Relaxed structures from a DFT study of an O vacancy near the interface of amorphous Al2O3 on amorphous InGa3Zn2O8

They can include metastable forms and reference structures, such as a clean host or a free molecule. Learned potentials proposed many of the starting structures, and made any amorphous part.

A reaction's end (Al52Ga30H2In10O157Zn20, charge +2), relaxed in r2SCAN:
271
Lattice="11 0 0 0 11 0 0 0 25.3497" pbc="T T T"
Ga 8.372 3.921 0.116
In 2.479 3.8 0.29
O 0.29 9.904 0.253
Al 6.403 8.409 0.432
O 5.32 7.006 0.469
Zn 3.589 0.721 0.732
Ga 9.55 9.054 0.873
Ga 5.426 5.17 0.971
O 8.867 5.476 1.044
Zn 8.021 1.067 1.112
Ga 3.273 7.152 1.083
O 5.734 3.261 1.19
O 3.558 5.299 1.337
O 1.447 7.739 1.297
In 10.905 6.204 1.391
O 8.936 2.811 1.536
Zn 10.967 2.883 1.596
O 0.272 0.996 1.712
O 2.896 2.316 1.702
O 3.277 10.137 1.746
Zn 1.413 9.74 1.881
O 8.956 10.574 2.019
O 6.37 0.554 2.106
O 6.754 8.324 2.294
O 9.621 7.804 2.403
O 0.245 4.459 2.597
Zn 8.096 6.347 2.629
Ga 5.985 2.238 2.663
O 6.003 5.666 2.772
O 3.798 7.782 2.788
Ga 10.258 0.37 3.169
Zn 8.881 3.734 3.277
Ga 5.506 7.424 3.347
In 7.213 10.117 3.349
Ga 2.78 2.071 3.492
Ga 3.768 9.897 3.476
O 0.325 9.829 3.586
O 4.598 2.637 3.874
O 7.325 2.603 3.865
Zn 4.714 4.708 3.897
O 0.832 6.74 3.862
Ga 10.58 8.085 3.973
O 2.818 0.39 4.155
O 9.981 1.898 4.248
Ga 1.158 4.834 4.154
O 8.616 5.366 4.237
Zn 2.644 7.19 4.345
O 5.403 9.704 4.298
O 1.728 3.009 4.616
O 3.037 5.302 4.691
O 8.623 10.721 4.792
O 2.95 8.943 5.044
Ga 8.248 1.592 5.143
Zn 1.555 10.365 5.138
O 5.305 7.275 5.178
Ga 5.411 2.532 5.594
O 5.843 4.331 5.586
O 9.941 8.039 5.657
Zn 10.655 2.909 5.918
O 0.456 4.723 5.899
O 6.574 1.164 5.975
Ga 4.631 8.87 5.991
In 7.756 5.064 6.164
Zn 4.753 5.919 6.412
O 8.693 2.906 6.458
In 2.38 3.907 6.595
Zn 10.694 6.373 6.644
In 9.088 9.657 6.659
O 0.481 10.332 6.67
O 3.996 2.49 6.762
O 4.508 10.49 6.944
O 7.048 9.225 7.141
Ga 6.282 10.878 7.335
O 1.298 7.116 7.448
O 0.924 2.461 7.451
O 9.122 5.771 7.473
O 6.275 6.046 7.643
O 3.594 5.158 7.744
Zn 1.474 0.589 7.795
O 4.198 8.085 7.768
Ga 0.796 8.795 7.775
O 8.835 0.318 8.016
Ga 4.427 1.973 8.471
In 8.036 2.273 8.473
O 10.062 8.95 8.501
O 6.123 1.231 8.636
Zn 2.853 6.759 8.707
Ga 3.844 9.846 8.65
In 6.172 7.865 8.769
O 1.999 9.619 8.841
O 3.155 0.772 8.911
Ga 5.442 4.881 8.959
O 7.109 4.037 9.105
Ga 0.358 2.758 9.235
Zn 8.745 5.169 9.25
O 9.637 3.256 9.514
O 5.488 9.76 9.574
O 0.244 0.886 9.693
O 4.492 3.35 9.667
Ga 9.594 10.917 9.72
O 1.625 3.981 9.792
Ga 9.483 7.945 9.941
O 4.846 6.353 9.963
O 7.763 7.347 9.98
O 10.054 6.258 10.338
Zn 1.908 0.091 10.389
Zn 6.309 0.266 10.536
O 8.215 1.001 10.514
O 2.068 6.983 10.579
Ga 3.076 3.381 10.834
O 9.806 9.503 10.997
In 0.746 5.437 11.139
O 3.001 9.823 11.29
O 2.453 1.786 11.534
In 9.139 2.57 11.651
Zn 7.876 6.304 11.742
Ga 4.477 6.373 11.774
O 0.002 3.525 11.95
Ga 2.212 8.311 11.884
O 5.334 1.032 12.036
O 3.538 4.702 12.048
O 8.256 4.459 12.159
O 6.116 6.885 12.427
Zn 3.699 0.166 12.513
O 10.314 1.099 12.837
Ga 1.097 1.57 12.829
Ga 9.88 9.114 12.838
O 3.513 7.481 12.956
O 8.538 7.834 12.957
O 0.663 8.34 12.998
O 0.628 5.644 13.259
Ga 6.196 1.866 13.395
O 1.994 0.075 13.501
Ga 6.781 8.239 13.54
O 8.044 2.112 13.618
O 6.006 3.679 13.661
Al 0.061 4.051 13.662
Zn 4.129 4.141 13.769
Al 7.847 4.082 13.841
O 6.602 10.034 13.771
O 1.297 2.871 14.09
Al 0.739 7.049 14.259
O 9.75 10.028 14.427
Ga 9.472 0.948 14.591
O 9.58 4.025 14.613
O 7.535 5.591 14.815
Al 3.773 7.488 14.793
O 4.248 5.704 15.02
O 5.547 1.359 15.107
O 5.812 7.614 15.092
O 3.389 9.286 15.074
Al 2.026 10.464 15.134
O 2.128 6.772 15.255
O 10.379 7.271 15.321
Al 6.519 10.848 15.305
O 3.33 3.423 15.508
Al 5.916 5.79 15.638
Al 8.828 6.478 15.736
O 8.113 0.364 15.916
O 10.584 1.892 15.913
Al 1.491 2.497 15.86
Al 2.601 5.121 15.897
Al 9.996 8.984 15.909
O 2.332 0.935 16.047
O 8.325 8.207 16.089
O 0.714 9.645 16.06
Al 4.842 2.693 16.161
O 0.904 4.267 16.186
Al 9.915 3.57 16.417
O 5.88 4.12 16.492
O 5.791 9.815 16.513
Al 6.645 8.221 16.726
Al 4.121 9.364 16.697
O 8.194 2.863 16.962
O 9.082 5.184 16.957
O 4.155 7.661 17.026
O 6.763 6.38 17.197
Al 7.414 4.41 17.36
Al 8.101 1.201 17.482
O 4.408 1.918 17.649
O 2.75 5.314 17.641
O 2.99 10.171 17.666
O 1.648 2.498 17.831
Al 1.218 9.597 17.792
Al 2.784 0.995 17.925
Al 1.287 4.329 18.229
Al 2.994 6.988 18.155
O 10.314 9.088 18.187
O 6.663 0.61 18.342
O 10.402 3.442 18.271
O 1.522 7.938 18.263
O 6.989 8.566 18.45
O 9.468 0.785 18.535
O 1.016 0.17 18.637
Al 0.043 1.782 18.596
O 0.241 5.714 18.652
Al 7.378 6.861 18.925
Al 9.589 5.047 19.005
Al 10.883 7.424 19.014
O 7.615 4.766 19.092
Al 5.239 1.538 19.185
O 9.113 6.85 19.152
Al 6.524 10.076 19.358
Al 9.573 10.215 19.398
O 3.54 0.896 19.68
O 3.595 6.819 19.801
O 4.945 9.309 19.818
O 2.015 4.212 20.027
O 6.048 2.904 20.096
O 6.122 6.482 20.141
O 0.584 1.852 20.316
O 8.058 10.013 20.301
Al 1.126 0.101 20.514
Al 6.263 4.697 20.46
O 5.839 0.452 20.64
O 0.338 7.458 20.739
Al 4.946 7.755 20.692
O 2.278 9.705 20.66
Al 3.947 10.475 20.74
O 9.881 4.707 20.777
Al 3.064 5.45 20.76
O 10.56 10.297 20.83
Al 1.476 3.007 21.227
Al 6.62 1.829 21.444
O 4.514 4.62 21.366
Al 0.265 5.771 21.566
Al 1.901 8.111 21.609
O 6.472 8.493 21.833
O 8.341 2.168 21.923
O 2.021 6.224 21.927
Al 8.918 3.91 22.024
O 7.324 4.732 21.952
O 3.771 8.177 22.041
Al 7.818 9.591 21.994
O 2.856 2.39 22.22
O 1.162 0.345 22.324
O 0.673 3.991 22.4
H 6.344 7.784 22.516
Al 4.245 3.391 22.608
Al 10.795 10.138 22.631
O 4.082 10.899 22.558
O 5.741 2.479 22.832
O 9.28 8.975 22.752
O 7.199 0.001 22.98
Al 2.633 0.805 23.073
O 10.359 6.029 23.06
O 0.953 8.784 23.097
O 5.48 6.629 23.186
Al 6.81 5.621 23.375
Al 8.49 1.247 23.476
Al 9.52 7.433 23.606
H 7.989 6.741 23.726
Al 4.354 7.868 23.693
Al 5.477 10.792 23.695
O 9.304 3.818 23.814
O 10.03 0.459 23.88
Al 0.037 4.308 23.985
O 4.14 3.635 24.36
O 5.388 9.194 24.468
O 2.164 0.663 24.733
Al 5.761 2.659 24.738
O 2.909 7.809 24.697
O 7.592 2.017 24.808
O 6.679 4.568 24.784
Al 1.136 8.334 24.838
O 5.101 0.99 24.915
O 0.5 2.715 25.019
O 10.405 7.658 25.103
Al 0.431 0.803 25.185
O 0.978 5.215 25.185
O 7.993 8.866 25.308

A reaction's end (Al52Ga30H2In10O157Zn20, charge +2), relaxed in r2SCAN:
271
Lattice="11 0 0 0 11 0 0 0 25.3497" pbc="T T T"
O 7.8 9.294 0.163
Ga 8.229 3.897 0.266
O 0.205 9.889 0.278
In 2.416 3.906 0.555
Zn 7.478 0.259 0.658
Zn 3.557 0.664 0.734
O 5.644 7.17 0.782
Ga 9.502 9.064 0.936
Ga 5.512 5.27 1.023
O 8.773 5.516 1.039
O 3.646 5.489 1.118
Ga 3.326 7.347 1.073
O 1.441 7.718 1.2
O 5.878 3.271 1.254
In 10.888 6.167 1.256
O 8.964 2.869 1.62
O 2.983 2.278 1.723
O 3.23 10.051 1.716
O 0.301 0.943 1.793
Zn 10.888 2.821 1.767
Zn 1.361 9.746 1.921
O 8.909 10.532 2.092
O 6.232 0.371 2.167
O 0.762 4.449 2.313
O 9.799 7.749 2.314
Ga 6.021 2.105 2.647
Zn 8.2 6.376 2.76
O 3.872 7.799 2.811
O 5.958 5.532 2.856
Ga 10.184 0.333 3.197
O 7.226 8.002 3.16
Zn 8.697 3.642 3.333
Ga 5.577 7.319 3.38
Ga 2.807 2.001 3.508
Ga 3.778 9.827 3.453
In 7.224 10.025 3.474
O 0.3 9.798 3.598
O 4.63 2.534 3.888
O 0.911 6.699 3.853
O 7.257 2.452 3.961
Zn 4.754 4.576 3.97
Ga 10.649 8.03 3.955
O 2.796 0.313 4.111
Ga 1.233 4.803 4.09
O 9.973 1.894 4.245
O 8.707 5.248 4.29
Zn 2.743 7.123 4.402
O 5.358 9.746 4.378
O 1.711 2.941 4.589
O 3.066 5.197 4.686
O 8.686 10.698 4.859
O 2.895 8.913 5.06
Zn 1.531 10.335 5.124
Ga 8.293 1.526 5.226
O 5.085 7.229 5.192
Ga 5.484 2.439 5.588
O 5.9 4.253 5.647
O 9.991 7.987 5.634
O 0.495 4.697 5.835
Zn 10.702 2.889 5.867
Ga 4.57 8.87 5.997
O 6.641 1.108 6.098
In 7.809 5.004 6.215
Zn 4.8 5.855 6.438
O 8.746 2.872 6.494
In 2.419 3.868 6.553
Zn 10.736 6.333 6.599
O 4.03 2.44 6.737
In 9.115 9.586 6.672
O 0.49 10.307 6.681
O 4.52 10.465 7
O 7.084 9.167 7.18
O 0.952 2.439 7.432
O 1.338 7.077 7.429
Ga 6.301 10.806 7.421
O 9.181 5.753 7.495
O 6.318 6.016 7.653
Zn 1.505 0.565 7.768
O 3.625 5.1 7.753
O 4.201 8.069 7.813
Ga 0.834 8.756 7.757
O 8.835 0.261 8.056
Ga 4.44 1.941 8.453
In 8.04 2.229 8.475
O 10.099 8.874 8.475
O 6.128 1.201 8.69
Zn 2.882 6.725 8.672
Ga 3.85 9.814 8.693
In 6.187 7.838 8.763
O 3.151 0.765 8.916
O 2 9.597 8.853
Ga 5.471 4.841 8.959
O 7.141 4.008 9.106
Ga 0.377 2.74 9.203
Zn 8.788 5.125 9.255
O 9.657 3.229 9.507
O 5.516 9.744 9.59
O 0.244 0.885 9.711
O 4.521 3.314 9.666
O 1.641 3.964 9.774
Ga 9.597 10.921 9.751
Ga 9.497 7.919 9.915
O 4.887 6.317 9.961
O 7.77 7.359 10.002
Zn 1.901 0.082 10.371
O 10.053 6.242 10.372
O 8.225 0.998 10.549
Zn 6.319 0.262 10.553
O 2.099 6.972 10.556
Ga 3.092 3.365 10.808
O 9.815 9.484 10.983
In 0.776 5.431 11.108
O 3.019 9.83 11.273
O 2.472 1.778 11.531
In 9.156 2.588 11.63
Zn 7.878 6.306 11.721
Ga 4.485 6.362 11.752
Ga 2.216 8.315 11.838
O 0.018 3.541 11.928
O 5.344 1.043 12.045
O 3.541 4.696 12.029
O 8.248 4.461 12.14
O 6.115 6.874 12.442
Zn 3.701 0.186 12.488
O 10.326 1.117 12.823
Ga 1.111 1.566 12.81
Ga 9.886 9.108 12.821
O 3.516 7.49 12.921
O 8.544 7.827 12.979
O 0.677 8.351 12.969
O 0.683 5.657 13.241
Ga 6.206 1.887 13.388
O 2.01 0.075 13.499
Ga 6.78 8.249 13.514
O 8.055 2.128 13.616
Al 0.1 4.068 13.628
O 6.011 3.696 13.664
Zn 4.125 4.139 13.745
Al 7.861 4.085 13.821
O 6.59 10.036 13.767
O 1.329 2.879 14.056
Al 0.76 7.068 14.232
O 9.764 10.045 14.402
Ga 9.483 0.965 14.565
O 9.61 4.054 14.562
Al 3.77 7.503 14.728
O 7.54 5.585 14.82
O 4.242 5.724 14.997
O 5.553 1.382 15.106
O 5.797 7.628 15.086
O 3.396 9.274 15.099
Al 2.047 10.476 15.131
O 2.139 6.808 15.254
O 10.398 7.31 15.289
Al 6.511 10.865 15.291
O 3.338 3.443 15.491
Al 5.907 5.808 15.613
Al 8.849 6.515 15.677
Al 1.519 2.519 15.823
O 8.115 0.37 15.89
O 10.618 1.909 15.883
Al 2.602 5.144 15.872
Al 10.006 9.015 15.886
O 2.35 0.957 16.039
Al 4.85 2.721 16.148
O 0.914 4.288 16.137
O 8.328 8.231 16.064
O 0.728 9.665 16.053
Al 9.973 3.607 16.348
O 5.884 4.149 16.478
O 5.779 9.843 16.509
Al 6.637 8.246 16.682
Al 4.118 9.351 16.726
O 8.236 2.903 16.839
O 9.145 5.227 16.895
O 4.203 7.672 17.139
Al 7.471 4.451 17.233
O 6.797 6.396 17.171
Al 8.099 1.262 17.421
O 4.397 1.984 17.649
O 2.757 5.308 17.621
O 2.992 10.204 17.669
O 1.662 2.534 17.82
Al 1.228 9.62 17.784
Al 2.787 1.034 17.906
O 10.428 3.477 18.211
Al 1.323 4.343 18.238
Al 2.994 6.958 18.189
O 10.309 9.11 18.151
O 6.65 0.727 18.302
O 1.544 7.964 18.291
O 6.963 8.617 18.414
O 9.46 0.826 18.472
Al 0.034 1.81 18.539
O 0.991 0.195 18.616
O 0.288 5.736 18.662
Al 7.392 6.944 18.848
Al 9.623 5.05 18.919
O 7.726 4.675 18.979
Al 10.872 7.453 18.969
O 9.111 6.858 19.066
Al 5.208 1.646 19.202
Al 6.481 10.169 19.273
Al 9.549 10.259 19.339
O 3.487 0.97 19.661
O 3.595 6.713 19.838
O 4.912 9.36 19.765
O 6.122 6.417 20.021
O 2.094 4.244 20.142
O 5.936 3.004 20.201
O 8.011 10.099 20.212
O 0.539 1.9 20.27
Al 6.544 4.675 20.29
Al 1.06 0.147 20.49
O 5.775 0.527 20.574
Al 4.948 7.763 20.55
O 9.856 4.744 20.682
O 0.228 7.543 20.713
O 2.234 9.757 20.653
Al 3.905 10.545 20.676
O 10.495 10.335 20.798
Al 3.016 5.516 20.995
Al 1.358 3.054 21.24
Al 0.081 5.869 21.545
Al 6.63 1.793 21.571
Al 1.774 8.183 21.573
O 6.511 8.433 21.671
O 7.221 4.881 21.944
O 3.735 8.106 21.906
Al 7.729 9.724 21.904
O 8.297 2.423 21.966
O 4.408 4.835 22.037
O 1.817 6.309 21.99
Al 8.933 4.31 22.154
O 1.052 0.388 22.291
O 2.686 2.385 22.27
O 0.475 4.006 22.416
H 6.449 7.775 22.397
O 3.991 10.941 22.508
Al 10.68 10.227 22.627
O 7.052 0.163 22.765
Al 4.059 3.265 22.809
O 9.755 6.019 22.785
O 9.15 9.107 22.759
O 5.634 2.49 22.892
Al 2.51 0.761 23.08
Al 5.951 5.253 23.113
O 0.868 8.848 23.07
O 5.576 6.873 23.533
Al 4.259 8.063 23.549
Al 8.734 1.772 23.577
Al 9.331 7.514 23.558
Al 5.438 10.911 23.582
O 10.021 0.576 23.906
O 9.299 3.625 23.937
Al 0.088 3.939 24.101
H 7.806 7.208 24.115
O 5.439 9.256 24.176
O 3.999 3.429 24.539
O 2.121 0.508 24.736
O 6.492 4.529 24.677
O 2.932 8 24.664
Al 5.721 2.641 24.845
Al 1.08 8.396 24.82
O 7.545 1.961 24.892
O 5.144 0.92 24.978
O 0.897 5.178 25.018
O 10.315 7.684 24.995
Al 6.577 8.096 24.98
O 0.562 2.59 25.129
Al 0.415 0.743 25.283

A reaction's end (Al52Ga30H2In10O157Zn20, charge +2), relaxed in r2SCAN:
271
Lattice="11 0 0 0 11 0 0 0 25.3497" pbc="T T T"
O 7.786 9.211 0.086
Ga 8.286 3.852 0.198
O 0.197 9.901 0.244
In 2.417 3.924 0.561
Zn 7.47 0.236 0.678
Zn 3.567 0.677 0.728
Ga 9.483 9.01 0.863
O 8.75 5.497 1.039
O 5.785 7.161 1.009
Ga 5.531 5.24 1.054
O 3.667 5.52 1.085
Ga 3.236 7.345 1.104
In 10.863 6.142 1.206
O 1.399 7.703 1.232
O 5.829 3.243 1.264
O 8.975 2.857 1.601
O 2.941 2.279 1.723
O 3.208 10.051 1.683
O 0.263 0.912 1.77
Zn 10.897 2.81 1.759
Zn 1.328 9.998 1.932
O 8.87 10.488 2.036
O 6.211 0.346 2.16
O 0.758 4.45 2.3
O 9.785 7.729 2.275
Ga 5.991 2.081 2.651
Zn 8.214 6.377 2.777
O 3.851 7.81 2.802
O 5.951 5.456 2.898
Ga 10.101 0.318 3.188
Zn 8.672 3.637 3.298
Ga 5.577 7.274 3.278
O 7.246 7.968 3.311
Ga 3.743 9.805 3.43
Ga 2.78 2.002 3.512
In 7.19 9.999 3.482
O 0.251 9.812 3.583
O 7.24 2.444 3.942
O 4.605 2.497 3.903
O 0.924 6.701 3.868
Ga 10.656 8.026 3.908
O 2.713 0.291 4.039
Zn 4.736 4.545 4.01
Ga 1.213 4.809 4.085
O 9.951 1.898 4.215
O 8.719 5.224 4.283
Zn 2.763 7.114 4.431
O 5.316 9.798 4.372
O 1.676 2.934 4.588
O 3.046 5.172 4.693
O 8.68 10.71 4.818
O 5.018 7.23 5.128
O 2.868 8.926 5.056
Zn 1.49 10.326 5.112
Ga 8.278 1.538 5.212
Ga 5.463 2.417 5.603
O 10 7.997 5.596
O 5.893 4.226 5.674
Zn 10.706 2.883 5.839
O 0.483 4.7 5.833
Ga 4.562 8.882 5.965
O 6.642 1.104 6.101
In 7.809 4.996 6.2
Zn 4.809 5.885 6.419
O 8.749 2.87 6.484
In 2.408 3.884 6.554
Zn 10.727 6.349 6.57
In 9.112 9.582 6.644
O 4 2.43 6.738
O 0.478 10.316 6.684
O 4.517 10.472 6.988
O 7.081 9.166 7.152
O 0.946 2.446 7.425
O 1.336 7.075 7.421
Ga 6.299 10.801 7.428
O 9.175 5.768 7.478
O 6.321 6.03 7.632
O 3.642 5.109 7.742
Ga 0.833 8.756 7.747
Zn 1.501 0.575 7.758
O 4.203 8.073 7.79
O 8.816 0.255 8.044
O 10.092 8.863 8.445
Ga 4.427 1.944 8.454
In 8.032 2.234 8.459
O 6.12 1.21 8.686
Zn 2.886 6.733 8.659
In 6.188 7.843 8.744
Ga 3.844 9.817 8.671
O 3.142 0.762 8.913
Ga 5.458 4.848 8.932
O 1.998 9.589 8.852
O 7.132 4.016 9.082
Ga 0.372 2.747 9.194
Zn 8.782 5.13 9.232
O 9.649 3.234 9.495
O 5.52 9.756 9.563
O 0.239 0.89 9.698
O 4.514 3.321 9.661
Ga 9.59 10.931 9.734
O 1.642 3.968 9.764
O 4.888 6.325 9.948
Ga 9.491 7.921 9.889
O 7.764 7.369 9.992
Zn 1.893 0.083 10.364
O 10.045 6.246 10.357
Zn 6.311 0.273 10.547
O 8.221 1.006 10.539
O 2.105 6.977 10.547
Ga 3.09 3.374 10.808
O 9.819 9.489 10.954
In 0.773 5.441 11.087
O 3.017 9.842 11.274
O 2.47 1.785 11.53
In 9.153 2.597 11.618
Zn 7.881 6.314 11.708
Ga 4.49 6.368 11.741
Ga 2.223 8.32 11.828
O 0.018 3.548 11.911
O 5.341 1.052 12.043
O 3.548 4.703 12.027
O 8.252 4.471 12.141
O 6.12 6.88 12.435
Zn 3.696 0.198 12.489
O 10.328 1.14 12.819
Ga 1.114 1.58 12.815
Ga 9.889 9.115 12.789
O 3.523 7.496 12.915
O 8.546 7.84 12.96
O 0.679 8.358 12.954
O 0.682 5.663 13.22
Ga 6.204 1.904 13.382
O 2.005 0.086 13.506
Ga 6.784 8.26 13.503
O 8.055 2.141 13.612
Al 0.096 4.077 13.606
O 6.013 3.712 13.666
Al 7.866 4.096 13.823
Zn 4.13 4.164 13.75
O 6.599 10.049 13.757
O 1.332 2.904 14.056
Al 0.765 7.071 14.211
O 9.768 10.06 14.366
Ga 9.485 0.983 14.557
O 9.62 4.064 14.561
Al 3.773 7.513 14.725
O 7.549 5.588 14.834
O 4.252 5.741 15.007
O 5.56 1.4 15.103
O 5.818 7.643 15.082
O 3.396 9.282 15.094
Al 2.044 10.482 15.139
O 2.139 6.813 15.239
O 10.4 7.309 15.265
Al 6.518 10.882 15.279
O 3.341 3.462 15.5
Al 5.916 5.83 15.626
Al 8.857 6.519 15.689
Al 1.529 2.537 15.825
Al 10.009 9.021 15.825
O 8.124 0.377 15.888
O 10.628 1.919 15.874
Al 2.611 5.167 15.887
O 2.35 0.967 16.036
O 8.348 8.247 16.059
O 0.715 9.665 16.058
Al 4.856 2.736 16.151
O 0.927 4.305 16.17
Al 9.983 3.61 16.349
O 5.887 4.168 16.49
O 5.785 9.862 16.495
Al 6.654 8.277 16.677
Al 4.128 9.361 16.72
O 8.242 2.906 16.831
O 9.168 5.231 16.904
O 4.221 7.68 17.12
Al 7.482 4.456 17.235
O 6.825 6.423 17.176
Al 8.105 1.266 17.425
O 4.396 1.979 17.642
O 2.767 5.339 17.638
O 2.981 10.194 17.652
O 1.675 2.539 17.828
Al 1.218 9.603 17.794
Al 2.783 1.024 17.899
O 10.436 3.472 18.211
Al 3.053 6.982 18.224
O 10.341 9.108 18.214
O 6.659 0.741 18.329
Al 1.356 4.343 18.251
O 1.558 7.941 18.309
O 7.003 8.666 18.403
O 9.471 0.829 18.473
Al 0.048 1.811 18.55
O 1.015 0.202 18.607
O 0.318 5.7 18.818
Al 7.418 6.999 18.845
Al 9.615 5.017 18.939
O 7.736 4.648 18.978
Al 10.877 7.453 18.995
O 9.132 6.838 19.061
Al 5.204 1.652 19.193
Al 6.502 10.181 19.328
Al 9.544 10.268 19.356
O 3.496 0.957 19.664
O 4.904 9.392 19.735
O 3.686 6.748 19.858
O 6.191 6.472 20.036
O 2.192 4.22 20.14
O 5.887 3.084 20.176
O 0.588 1.896 20.279
Al 6.57 4.744 20.296
O 8.031 10.1 20.256
Al 1.105 0.145 20.476
O 5.809 0.588 20.617
O 2.243 9.732 20.646
O 9.811 4.656 20.692
O 0.196 7.566 20.746
Al 5.068 7.848 20.674
Al 3.913 10.534 20.683
O 10.522 10.39 20.783
Al 3.094 5.529 20.974
Al 1.434 3.042 21.232
Al 0.129 5.752 21.429
Al 6.569 1.957 21.492
Al 1.809 8.137 21.522
O 6.333 8.558 21.763
O 1.829 6.285 21.9
O 3.691 8.092 21.945
Al 7.662 9.608 21.926
O 8.242 2.41 21.988
O 7.214 4.906 21.975
O 4.442 4.901 22.097
Al 8.913 4.299 22.196
O 1.116 0.33 22.304
O 2.737 2.376 22.275
O 0.539 3.999 22.384
O 4.016 10.922 22.511
Al 10.646 10.32 22.58
O 9.885 6.082 22.698
O 9.182 9.132 22.703
Al 4.072 3.312 22.835
O 7.161 0.113 22.911
O 5.624 2.493 22.893
Al 2.558 0.769 23.098
O 0.717 8.707 23.06
Al 5.974 5.352 23.163
Al 10.088 7.708 23.191
Al 8.456 1.405 23.46
Al 4.274 8.107 23.562
Al 5.457 10.898 23.597
O 9.983 0.552 23.842
O 5.58 6.91 23.796
O 9.302 3.813 23.93
Al 0.083 3.949 24.063
H 7.911 6.875 24.236
O 5.33 9.312 24.338
O 3.986 3.429 24.557
O 2.108 0.52 24.74
O 6.478 4.517 24.695
O 2.91 8.023 24.674
O 7.55 1.955 24.89
Al 5.715 2.658 24.855
H 8.127 6.577 24.91
Al 1.106 8.419 24.909
O 5.136 0.944 24.964
O 0.925 5.167 24.995
O 10.344 7.669 24.95
O 0.516 2.588 25.103
Al 6.443 8.105 25.057
Al 0.38 0.764 25.234
